Relaxed surfaces of SnTi3NiMgO10 (P-1)

Miller indices refer to the conventional cell with roughly a = 10.2 Å, b = 5.1 Å, c = 7.0 Å, alpha = 90.0°, beta = 111.5°, gamma = 90.0°. A slab's termination, or an adsorbate's site, needn't be the most stable one. Unless it was free, the lattice is the bulk crystal's, which may come from another functional.

A (001) slab with OH added as an adsorbate (1 H, 8 Mg, 8 Ni, 81 O, 8 Sn and 24 Ti atoms, net moment 1 μB), relaxed in r2SCAN with the first 66 atoms held:
130
Lattice="10.2375 0 0 5.1142 10.1382 0 0 0 28.5052" pbc="T T F"
O 4.378 4.424 6.128
O 6.85 9.542 6.054
Sn 15.311 10.075 6.614
O 8.392 0.684 6.664
Sn 2.578 4.901 6.69
O 11.005 5.656 6.663
O 9.28 8.514 7.127
O 6.819 3.283 7.249
O 14.353 8.459 7.297
O 11.824 3.309 7.356
Ti 5.381 4.035 7.728
Ti 7.83 9.18 7.683
Mg 10.245 7.101 8.001
O 6.191 0.482 8.107
Ti 10.235 4.332 8.077
O 8.801 5.577 8.087
Ti 12.787 9.406 8.054
O 0.892 0.653 8.215
Ni 7.715 1.9 8.226
O 3.441 5.797 8.209
Ni 2.493 1.944 8.383
Mg 5.029 7.086 8.376
O 4.369 2.687 8.537
O 6.933 7.76 8.472
O 11.996 7.848 8.636
O 9.472 2.756 8.688
O 5.992 5.367 9.015
O 3.413 0.271 9.073
O 8.545 0.171 9.371
O 11.114 5.235 9.369
Ti 5.122 1.17 9.473
Ti 7.723 6.283 9.454
Ti 10.225 1.313 9.787
Ti 12.757 6.411 9.781
O 6.773 2.147 10.091
O 9.313 7.236 10.064
O 1.635 2.179 10.161
O 4.148 7.284 10.169
O 8.29 4.757 10.632
O 3.222 4.799 10.706
O 5.777 9.845 10.722
O 10.856 9.829 10.668
Ni 2.495 0.51 11.107
Mg 5.093 5.539 11.1
Ni 7.561 0.508 11.16
O 4.032 1.89 11.2
Mg 10.128 5.523 11.187
O 6.593 6.966 11.181
O 9.177 1.915 11.312
O 11.721 6.997 11.307
Ti 7.576 3.331 11.44
Ti 2.494 3.377 11.515
Ti 5.01 8.435 11.543
Ti 10.11 8.398 11.452
O 5.925 3.954 11.929
O 8.476 9.068 11.949
O 11.066 3.98 12.001
O 13.607 9.106 12.035
O 9.36 6.53 12.744
O 4.208 6.561 12.736
O 6.791 1.42 12.778
O 1.643 1.45 12.763
Sn 5.021 2.407 12.922
Sn 7.579 7.475 12.914
Sn 10.141 2.519 13.083
Sn 12.697 7.589 13.092
O 3.283 3.477 13.241
O 8.377 3.509 13.225
O 5.828 8.503 13.278
O 10.914 8.532 13.26
O 4.096 0.933 13.995
O 6.662 5.961 13.956
O 9.235 0.997 14.107
O 11.801 5.995 14.053
Ti 2.443 1.539 14.494
Ti 5.029 6.642 14.466
Ti 7.553 1.581 14.567
Ti 10.168 6.668 14.556
O 5.991 3 14.687
O 8.55 8.062 14.706
O 11.126 3.044 14.802
Ni 7.6 4.419 14.817
O 13.691 8.101 14.819
Mg 10.142 9.528 14.825
Ni 2.443 4.417 14.881
Mg 4.943 9.536 14.931
O 1.706 0.13 15.314
O 4.247 5.231 15.289
O 9.428 5.217 15.317
O 6.862 0.155 15.355
O 3.307 2.747 15.834
O 5.891 7.772 15.863
O 10.965 7.825 15.937
O 8.352 2.754 15.975
Ti 4.936 3.66 16.243
Ti 7.522 8.645 16.246
Ti 10.12 3.757 16.491
O 6.603 4.823 16.533
Ti 12.571 8.77 16.558
O 9.179 9.841 16.644
O 11.766 4.649 16.921
O 14.305 9.699 16.986
O 5.824 2.187 17.305
O 10.83 2.233 17.432
O 8.272 7.224 17.381
O 13.349 7.332 17.52
Ni 2.472 2.999 17.624
Ni 7.507 3.11 17.674
Mg 5.018 7.94 17.686
O 4.128 4.194 17.843
O 8.926 4.377 17.818
O 6.608 9.241 17.834
Ti 4.97 0.627 17.917
Ti 7.403 5.675 17.927
O 11.493 9.505 17.911
Mg 10.01 8.003 18.002
Ti 9.8 0.909 18.253
Ti 12.4 5.929 18.327
O 3.379 1.632 18.621
O 8.368 1.702 18.692
O 5.89 6.486 18.777
O 10.92 6.567 18.852
O 6.845 4.138 19.088
Sn 2.375 0.06 19.316
O 9.304 9.451 19.337
Sn 4.937 4.849 19.589
O 3.098 5.548 19.835
O 0.573 0.561 19.854
H 6.053 3.761 21.449
O 5.176 4.16 21.397

A (001) slab with OH added as an adsorbate (1 H, 8 Mg, 8 Ni, 81 O, 8 Sn and 24 Ti atoms, net moment 1 μB), relaxed in r2SCAN with the first 66 atoms held:
130
Lattice="10.2375 0 0 5.1142 10.1382 0 0 0 28.5052" pbc="T T F"
O 4.378 4.424 6.128
O 6.85 9.542 6.054
Sn 15.311 10.075 6.614
O 8.392 0.684 6.664
Sn 2.578 4.901 6.69
O 11.005 5.656 6.663
O 9.28 8.514 7.127
O 6.819 3.283 7.249
O 14.353 8.459 7.297
O 11.824 3.309 7.356
Ti 5.381 4.035 7.728
Ti 7.83 9.18 7.683
Mg 10.245 7.101 8.001
O 6.191 0.482 8.107
Ti 10.235 4.332 8.077
O 8.801 5.577 8.087
Ti 12.787 9.406 8.054
O 0.892 0.653 8.215
Ni 7.715 1.9 8.226
O 3.441 5.797 8.209
Ni 2.493 1.944 8.383
Mg 5.029 7.086 8.376
O 4.369 2.687 8.537
O 6.933 7.76 8.472
O 11.996 7.848 8.636
O 9.472 2.756 8.688
O 5.992 5.367 9.015
O 3.413 0.271 9.073
O 8.545 0.171 9.371
O 11.114 5.235 9.369
Ti 5.122 1.17 9.473
Ti 7.723 6.283 9.454
Ti 10.225 1.313 9.787
Ti 12.757 6.411 9.781
O 6.773 2.147 10.091
O 9.313 7.236 10.064
O 1.635 2.179 10.161
O 4.148 7.284 10.169
O 8.29 4.757 10.632
O 3.222 4.799 10.706
O 5.777 9.845 10.722
O 10.856 9.829 10.668
Ni 2.495 0.51 11.107
Mg 5.093 5.539 11.1
Ni 7.561 0.508 11.16
O 4.032 1.89 11.2
Mg 10.128 5.523 11.187
O 6.593 6.966 11.181
O 9.177 1.915 11.312
O 11.721 6.997 11.307
Ti 7.576 3.331 11.44
Ti 2.494 3.377 11.515
Ti 5.01 8.435 11.543
Ti 10.11 8.398 11.452
O 5.925 3.954 11.929
O 8.476 9.068 11.949
O 11.066 3.98 12.001
O 13.607 9.106 12.035
O 9.36 6.53 12.744
O 4.208 6.561 12.736
O 6.791 1.42 12.778
O 1.643 1.45 12.763
Sn 5.021 2.407 12.922
Sn 7.579 7.475 12.914
Sn 10.141 2.519 13.083
Sn 12.697 7.589 13.092
O 3.284 3.48 13.239
O 8.375 3.512 13.224
O 5.829 8.503 13.274
O 10.912 8.528 13.265
O 4.092 0.939 13.999
O 6.665 5.956 13.959
O 9.233 0.999 14.108
O 11.803 5.992 14.055
Ti 2.434 1.546 14.497
Ti 5.028 6.629 14.465
Ti 10.173 6.669 14.544
Ti 7.556 1.593 14.57
O 5.987 2.999 14.69
O 8.546 8.066 14.702
O 11.135 3.04 14.799
Ni 7.597 4.408 14.83
O 13.687 8.099 14.817
Mg 10.142 9.539 14.823
Ni 2.443 4.409 14.89
Mg 4.943 9.531 14.915
O 1.702 0.129 15.311
O 4.252 5.226 15.3
O 9.429 5.225 15.32
O 6.868 0.16 15.36
O 3.305 2.747 15.842
O 5.892 7.768 15.851
O 10.965 7.826 15.932
O 8.339 2.79 15.963
Ti 7.521 8.642 16.232
Ti 4.939 3.645 16.261
Ti 10.1 3.801 16.521
O 6.616 4.797 16.544
Ti 12.561 8.763 16.547
O 9.165 9.821 16.646
O 11.782 4.636 16.928
O 14.322 9.695 16.968
O 5.759 2.145 17.305
O 10.826 2.21 17.439
O 8.254 7.241 17.375
O 13.354 7.333 17.509
Ni 2.474 2.98 17.634
Mg 5.025 7.911 17.667
Ni 7.533 2.946 17.806
O 9.007 4.438 17.846
O 6.564 9.281 17.825
Ti 4.949 0.601 17.924
O 4.127 4.189 17.862
Ti 7.446 5.644 17.913
O 11.489 9.491 17.907
Mg 10.011 7.98 17.989
Ti 9.883 0.846 18.222
Ti 12.419 5.927 18.327
O 3.361 1.6 18.645
O 8.367 1.602 18.683
O 5.918 6.491 18.761
O 10.94 6.567 18.849
O 6.839 4.154 19.086
Sn 2.384 0.01 19.331
O 9.301 9.401 19.351
Sn 4.967 4.874 19.588
O 3.118 5.583 19.845
O 0.578 0.536 19.852
O 5.166 4.184 21.405
H 4.36 4.403 21.889

A (001) slab with OH added as an adsorbate (1 H, 8 Mg, 8 Ni, 81 O, 8 Sn and 24 Ti atoms, net moment 0.4 μB), relaxed in r2SCAN with the first 66 atoms held:
130
Lattice="10.2375 0 0 5.1142 10.1382 0 0 0 28.5052" pbc="T T F"
O 4.378 4.424 6.128
O 6.85 9.542 6.054
Sn 15.311 10.075 6.614
O 8.392 0.684 6.664
Sn 2.578 4.901 6.69
O 11.005 5.656 6.663
O 9.28 8.514 7.127
O 6.819 3.283 7.249
O 14.353 8.459 7.297
O 11.824 3.309 7.356
Ti 5.381 4.035 7.728
Ti 7.83 9.18 7.683
Mg 10.245 7.101 8.001
O 6.191 0.482 8.107
Ti 10.235 4.332 8.077
O 8.801 5.577 8.087
Ti 12.787 9.406 8.054
O 0.892 0.653 8.215
Ni 7.715 1.9 8.226
O 3.441 5.797 8.209
Ni 2.493 1.944 8.383
Mg 5.029 7.086 8.376
O 4.369 2.687 8.537
O 6.933 7.76 8.472
O 11.996 7.848 8.636
O 9.472 2.756 8.688
O 5.992 5.367 9.015
O 3.413 0.271 9.073
O 8.545 0.171 9.371
O 11.114 5.235 9.369
Ti 5.122 1.17 9.473
Ti 7.723 6.283 9.454
Ti 10.225 1.313 9.787
Ti 12.757 6.411 9.781
O 6.773 2.147 10.091
O 9.313 7.236 10.064
O 1.635 2.179 10.161
O 4.148 7.284 10.169
O 8.29 4.757 10.632
O 3.222 4.799 10.706
O 5.777 9.845 10.722
O 10.856 9.829 10.668
Ni 2.495 0.51 11.107
Mg 5.093 5.539 11.1
Ni 7.561 0.508 11.16
O 4.032 1.89 11.2
Mg 10.128 5.523 11.187
O 6.593 6.966 11.181
O 9.177 1.915 11.312
O 11.721 6.997 11.307
Ti 7.576 3.331 11.44
Ti 2.494 3.377 11.515
Ti 5.01 8.435 11.543
Ti 10.11 8.398 11.452
O 5.925 3.954 11.929
O 8.476 9.068 11.949
O 11.066 3.98 12.001
O 13.607 9.106 12.035
O 9.36 6.53 12.744
O 4.208 6.561 12.736
O 6.791 1.42 12.778
O 1.643 1.45 12.763
Sn 5.021 2.407 12.922
Sn 7.579 7.475 12.914
Sn 10.141 2.519 13.083
Sn 12.697 7.589 13.092
O 3.279 3.472 13.249
O 8.376 3.521 13.216
O 5.829 8.501 13.271
O 10.918 8.535 13.259
O 4.097 0.946 14.01
O 6.675 5.948 13.967
O 11.795 5.996 14.041
O 9.241 0.99 14.101
Ti 2.443 1.564 14.495
Ti 5.037 6.628 14.465
Ti 10.164 6.666 14.549
Ti 7.565 1.577 14.59
O 5.967 3.008 14.699
O 8.562 8.073 14.684
O 11.134 3.053 14.792
Ni 7.591 4.392 14.83
O 13.687 8.087 14.829
Mg 10.173 9.542 14.822
Ni 2.44 4.44 14.913
Mg 4.942 9.529 14.914
O 1.707 0.135 15.292
O 4.278 5.221 15.294
O 9.389 5.228 15.307
O 6.88 0.157 15.377
O 5.911 7.776 15.833
O 3.282 2.753 15.886
O 8.34 2.797 15.931
O 10.967 7.811 15.935
Ti 4.916 3.609 16.243
Ti 7.539 8.677 16.209
Ti 10.156 3.816 16.483
O 6.652 4.749 16.612
Ti 12.586 8.655 16.573
O 9.181 9.842 16.617
O 11.75 4.735 16.823
O 14.316 9.668 16.99
O 5.732 2.192 17.326
O 8.358 7.234 17.319
O 10.787 2.217 17.39
O 13.332 7.25 17.531
Mg 5.023 7.94 17.635
Ni 2.416 3.059 17.744
Ni 7.505 3.018 17.772
O 4.069 4.312 17.841
O 6.62 9.262 17.793
Ti 4.974 0.586 17.905
O 9.032 4.432 17.887
Ti 7.577 5.68 17.874
O 11.494 9.468 17.913
Mg 10.071 7.964 18.033
Ti 9.816 0.879 18.211
O 3.386 1.611 18.602
Ti 12.434 5.79 18.575
O 8.338 1.646 18.691
O 6.071 6.617 18.671
O 11.018 6.596 19.001
Sn 2.378 0.052 19.289
O 11.991 3.958 19.329
O 6.854 4.217 19.269
O 9.295 9.416 19.331
Sn 5.074 5.047 19.389
H 11.044 3.834 19.464
O 0.563 0.547 19.811
O 3.484 5.916 20.029

A (001) slab (8 Mg, 8 Ni, 80 O, 8 Sn and 24 Ti atoms), relaxed in r2SCAN with the first 66 atoms held:
128
Lattice="10.2375 0 0 5.1142 10.1382 0 0 0 28.5052" pbc="T T F"
O 4.378 4.424 6.128
O 6.85 9.542 6.054
Sn 15.311 10.075 6.614
O 8.392 0.684 6.664
Sn 2.578 4.901 6.69
O 11.005 5.656 6.663
O 9.28 8.514 7.127
O 6.819 3.283 7.249
O 14.353 8.459 7.297
O 11.824 3.309 7.356
Ti 5.381 4.035 7.728
Ti 7.83 9.18 7.683
Mg 10.245 7.101 8.001
O 6.191 0.482 8.107
Ti 10.235 4.332 8.077
O 8.801 5.577 8.087
Ti 12.787 9.406 8.054
O 0.892 0.653 8.215
Ni 7.715 1.9 8.226
O 3.441 5.797 8.209
Ni 2.493 1.944 8.383
Mg 5.029 7.086 8.376
O 4.369 2.687 8.537
O 6.933 7.76 8.472
O 11.996 7.848 8.636
O 9.472 2.756 8.688
O 5.992 5.367 9.015
O 3.413 0.271 9.073
O 8.545 0.171 9.371
O 11.114 5.235 9.369
Ti 5.122 1.17 9.473
Ti 7.723 6.283 9.454
Ti 10.225 1.313 9.787
Ti 12.757 6.411 9.781
O 6.773 2.147 10.091
O 9.313 7.236 10.064
O 1.635 2.179 10.161
O 4.148 7.284 10.169
O 8.29 4.757 10.632
O 3.222 4.799 10.706
O 5.777 9.845 10.722
O 10.856 9.829 10.668
Ni 2.495 0.51 11.107
Mg 5.093 5.539 11.1
Ni 7.561 0.508 11.16
O 4.032 1.89 11.2
Mg 10.128 5.523 11.187
O 6.593 6.966 11.181
O 9.177 1.915 11.312
O 11.721 6.997 11.307
Ti 7.576 3.331 11.44
Ti 2.494 3.377 11.515
Ti 5.01 8.435 11.543
Ti 10.11 8.398 11.452
O 5.925 3.954 11.929
O 8.476 9.068 11.949
O 11.066 3.98 12.001
O 13.607 9.106 12.035
O 9.36 6.53 12.744
O 4.208 6.561 12.736
O 6.791 1.42 12.778
O 1.643 1.45 12.763
Sn 5.021 2.407 12.922
Sn 7.579 7.475 12.914
Sn 10.141 2.519 13.083
Sn 12.697 7.589 13.092
O 3.282 3.477 13.243
O 8.372 3.506 13.227
O 5.83 8.503 13.271
O 10.916 8.534 13.263
O 4.096 0.946 14.005
O 6.669 5.958 13.972
O 9.237 0.972 14.078
O 11.799 5.996 14.058
Ti 2.43 1.549 14.491
Ti 5.028 6.628 14.463
Ti 7.586 1.595 14.566
Ti 10.165 6.667 14.554
O 5.985 3.011 14.694
O 8.554 8.067 14.699
O 11.128 3.036 14.806
Ni 7.601 4.417 14.845
O 13.681 8.099 14.826
Mg 10.147 9.541 14.818
Ni 2.43 4.416 14.9
Mg 4.944 9.525 14.907
O 1.701 0.127 15.299
O 4.261 5.22 15.283
O 9.418 5.235 15.338
O 6.871 0.168 15.374
O 3.29 2.748 15.844
O 5.891 7.78 15.837
O 8.388 2.779 15.916
O 10.963 7.828 15.943
Ti 4.937 3.612 16.22
Ti 7.518 8.653 16.225
Ti 10.039 3.755 16.531
Ti 12.552 8.78 16.55
O 6.616 4.759 16.633
O 9.161 9.83 16.637
O 11.748 4.655 16.933
O 14.284 9.696 16.992
O 5.689 2.171 17.318
O 8.28 7.217 17.368
O 10.793 2.239 17.468
O 13.343 7.304 17.534
Ni 2.432 2.982 17.623
Mg 5.01 7.977 17.629
Ni 7.447 3.027 17.782
O 4.032 4.275 17.79
O 6.598 9.269 17.797
Ti 4.928 0.594 17.929
O 8.97 4.445 17.898
Ti 7.49 5.658 17.95
O 11.474 9.487 17.919
Mg 10.031 7.963 18.005
Ti 9.78 0.891 18.278
Ti 12.446 5.883 18.323
O 3.34 1.618 18.653
O 5.924 6.606 18.711
O 8.344 1.643 18.757
O 10.996 6.549 18.879
Sn 2.347 0.026 19.316
O 6.77 4.241 19.339
O 9.27 9.407 19.343
Sn 4.965 4.99 19.391
O 0.547 0.504 19.879
O 3.188 5.522 19.954

A (001) slab (8 Mg, 8 Ni, 80 O, 8 Sn and 24 Ti atoms), relaxed in HSE06+D4 with the first 66 atoms held:
128
Lattice="10.2375 0 0 5.1142 10.1382 0 0 0 28.5052" pbc="T T F"
O 4.378 4.424 6.128
O 6.85 9.542 6.054
Sn 15.311 10.075 6.614
O 8.392 0.684 6.664
Sn 2.578 4.901 6.69
O 11.005 5.656 6.663
O 9.28 8.514 7.127
O 6.819 3.283 7.249
O 14.353 8.459 7.297
O 11.824 3.309 7.356
Ti 5.381 4.035 7.728
Ti 7.83 9.18 7.683
Mg 10.245 7.101 8.001
O 6.191 0.482 8.107
Ti 10.235 4.332 8.077
O 8.801 5.577 8.087
Ti 12.787 9.406 8.054
O 0.892 0.653 8.215
Ni 7.715 1.9 8.226
O 3.441 5.797 8.209
Ni 2.493 1.944 8.383
Mg 5.029 7.086 8.376
O 4.369 2.687 8.537
O 6.933 7.76 8.472
O 11.996 7.848 8.636
O 9.472 2.756 8.688
O 5.992 5.367 9.015
O 3.413 0.271 9.073
O 8.545 0.171 9.371
O 11.114 5.235 9.369
Ti 5.122 1.17 9.473
Ti 7.723 6.283 9.454
Ti 10.225 1.313 9.787
Ti 12.757 6.411 9.781
O 6.773 2.147 10.091
O 9.313 7.236 10.064
O 1.635 2.179 10.161
O 4.148 7.284 10.169
O 8.29 4.757 10.632
O 3.222 4.799 10.706
O 5.777 9.845 10.722
O 10.856 9.829 10.668
Ni 2.495 0.51 11.107
Mg 5.093 5.539 11.1
Ni 7.561 0.508 11.16
O 4.032 1.89 11.2
Mg 10.128 5.523 11.187
O 6.593 6.966 11.181
O 9.177 1.915 11.312
O 11.721 6.997 11.307
Ti 7.576 3.331 11.44
Ti 2.494 3.377 11.515
Ti 5.01 8.435 11.543
Ti 10.11 8.398 11.452
O 5.925 3.954 11.929
O 8.476 9.068 11.949
O 11.066 3.98 12.001
O 13.607 9.106 12.035
O 9.36 6.53 12.744
O 4.208 6.561 12.736
O 6.791 1.42 12.778
O 1.643 1.45 12.763
Sn 5.021 2.407 12.922
Sn 7.579 7.475 12.914
Sn 10.141 2.519 13.083
Sn 12.697 7.589 13.092
O 3.283 3.471 13.217
O 8.374 3.498 13.202
O 5.829 8.501 13.244
O 10.914 8.529 13.239
O 4.09 0.95 13.985
O 6.661 5.975 13.951
O 11.792 6.015 14.041
O 9.232 0.98 14.062
Ti 5.025 6.627 14.438
Ti 2.433 1.544 14.465
Ti 7.589 1.592 14.54
Ti 10.164 6.673 14.53
O 5.99 3.001 14.671
O 8.559 8.062 14.673
O 11.13 3.033 14.788
Ni 7.601 4.428 14.805
O 13.691 8.097 14.802
Mg 10.148 9.547 14.776
Ni 2.423 4.425 14.856
Mg 4.944 9.53 14.853
O 4.277 5.216 15.242
O 1.705 0.123 15.253
O 6.881 0.166 15.327
O 9.441 5.24 15.302
O 3.295 2.752 15.787
O 5.889 7.79 15.781
O 8.397 2.782 15.869
O 10.962 7.838 15.897
Ti 4.93 3.607 16.167
Ti 7.506 8.655 16.17
Ti 10.022 3.76 16.492
Ti 12.54 8.794 16.512
O 6.601 4.747 16.595
O 9.15 9.827 16.584
O 11.724 4.654 16.924
O 14.267 9.702 16.96
O 5.666 2.155 17.254
O 8.261 7.211 17.299
O 10.757 2.248 17.422
O 13.32 7.317 17.47
Ni 2.417 2.978 17.567
Mg 4.989 7.989 17.552
Ni 7.431 3.009 17.741
O 4.043 4.251 17.721
O 6.599 9.257 17.723
O 8.949 4.459 17.832
O 11.457 9.501 17.848
Ti 4.908 0.593 17.858
Ti 7.479 5.661 17.879
Mg 10.007 7.972 17.925
Ti 9.759 0.898 18.227
Ti 12.409 5.913 18.261
O 3.33 1.601 18.578
O 5.908 6.619 18.608
O 8.336 1.624 18.725
O 10.98 6.581 18.814
Sn 2.34 0.02 19.228
O 6.749 4.288 19.285
Sn 4.952 5.023 19.287
O 9.254 9.41 19.266
O 0.551 0.485 19.793
O 3.179 5.523 19.852

A (001) slab with OH added as an adsorbate (1 H, 8 Mg, 8 Ni, 81 O, 8 Sn and 24 Ti atoms, net moment 1 μB), relaxed in HSE06+D4 with the first 66 atoms held:
130
Lattice="10.2375 0 0 5.1142 10.1382 0 0 0 28.5052" pbc="T T F"
O 4.378 4.424 6.128
O 6.85 9.542 6.054
Sn 15.311 10.075 6.614
O 8.392 0.684 6.664
Sn 2.578 4.901 6.69
O 11.005 5.656 6.663
O 9.28 8.514 7.127
O 6.819 3.283 7.249
O 14.353 8.459 7.297
O 11.824 3.309 7.356
Ti 5.381 4.035 7.728
Ti 7.83 9.18 7.683
Mg 10.245 7.101 8.001
O 6.191 0.482 8.107
Ti 10.235 4.332 8.077
O 8.801 5.577 8.087
Ti 12.787 9.406 8.054
O 0.892 0.653 8.215
Ni 7.715 1.9 8.226
O 3.441 5.797 8.209
Ni 2.493 1.944 8.383
Mg 5.029 7.086 8.376
O 4.369 2.687 8.537
O 6.933 7.76 8.472
O 11.996 7.848 8.636
O 9.472 2.756 8.688
O 5.992 5.367 9.015
O 3.413 0.271 9.073
O 8.545 0.171 9.371
O 11.114 5.235 9.369
Ti 5.122 1.17 9.473
Ti 7.723 6.283 9.454
Ti 10.225 1.313 9.787
Ti 12.757 6.411 9.781
O 6.773 2.147 10.091
O 9.313 7.236 10.064
O 1.635 2.179 10.161
O 4.148 7.284 10.169
O 8.29 4.757 10.632
O 3.222 4.799 10.706
O 5.777 9.845 10.722
O 10.856 9.829 10.668
Ni 2.495 0.51 11.107
Mg 5.093 5.539 11.1
Ni 7.561 0.508 11.16
O 4.032 1.89 11.2
Mg 10.128 5.523 11.187
O 6.593 6.966 11.181
O 9.177 1.915 11.312
O 11.721 6.997 11.307
Ti 7.576 3.331 11.44
Ti 2.494 3.377 11.515
Ti 5.01 8.435 11.543
Ti 10.11 8.398 11.452
O 5.925 3.954 11.929
O 8.476 9.068 11.949
O 11.066 3.98 12.001
O 13.607 9.106 12.035
O 9.36 6.53 12.744
O 4.208 6.561 12.736
O 6.791 1.42 12.778
O 1.643 1.45 12.763
Sn 5.021 2.407 12.922
Sn 7.579 7.475 12.914
Sn 10.141 2.519 13.083
Sn 12.697 7.589 13.092
O 3.284 3.47 13.215
O 8.38 3.501 13.201
O 10.913 8.527 13.236
O 5.825 8.501 13.254
O 6.649 5.98 13.932
O 4.09 0.936 13.976
O 11.792 6.014 14.036
O 9.229 1.005 14.093
Ti 5.025 6.644 14.442
Ti 2.45 1.534 14.469
Ti 7.554 1.578 14.542
Ti 10.165 6.674 14.535
O 5.993 2.989 14.666
O 8.553 8.057 14.683
O 11.119 3.045 14.787
Ni 2.436 4.43 14.838
Ni 7.596 4.434 14.773
O 13.699 8.101 14.795
Mg 10.142 9.532 14.784
Mg 4.943 9.543 14.886
O 4.257 5.232 15.249
O 1.712 0.128 15.272
O 6.868 0.153 15.309
O 9.446 5.225 15.288
O 3.313 2.754 15.778
O 5.889 7.78 15.815
O 8.354 2.751 15.936
O 10.965 7.835 15.891
Ti 4.93 3.662 16.19
Ti 7.509 8.647 16.197
Ti 10.103 3.75 16.443
O 6.582 4.828 16.482
Ti 12.558 8.785 16.517
O 9.173 9.842 16.592
O 11.73 4.649 16.906
O 14.292 9.704 16.954
O 5.821 2.187 17.253
O 8.254 7.221 17.317
O 10.797 2.243 17.38
O 13.324 7.348 17.457
Ni 2.458 3.001 17.57
Ni 7.496 3.112 17.623
Mg 4.998 7.948 17.619
Ti 4.961 0.63 17.847
O 4.138 4.173 17.773
O 8.886 4.371 17.752
O 6.614 9.228 17.767
O 11.479 9.519 17.842
Ti 7.379 5.684 17.853
Mg 9.985 8.017 17.936
Ti 9.776 0.92 18.2
Ti 12.357 5.962 18.257
O 3.376 1.62 18.54
O 8.361 1.694 18.651
O 5.87 6.49 18.693
O 10.896 6.596 18.793
O 6.83 4.166 19.006
Sn 2.371 0.064 19.228
O 9.292 9.466 19.262
Sn 4.917 4.865 19.495
O 3.079 5.55 19.724
O 0.58 0.556 19.766
H 6.01 3.743 21.345
O 5.133 4.134 21.278
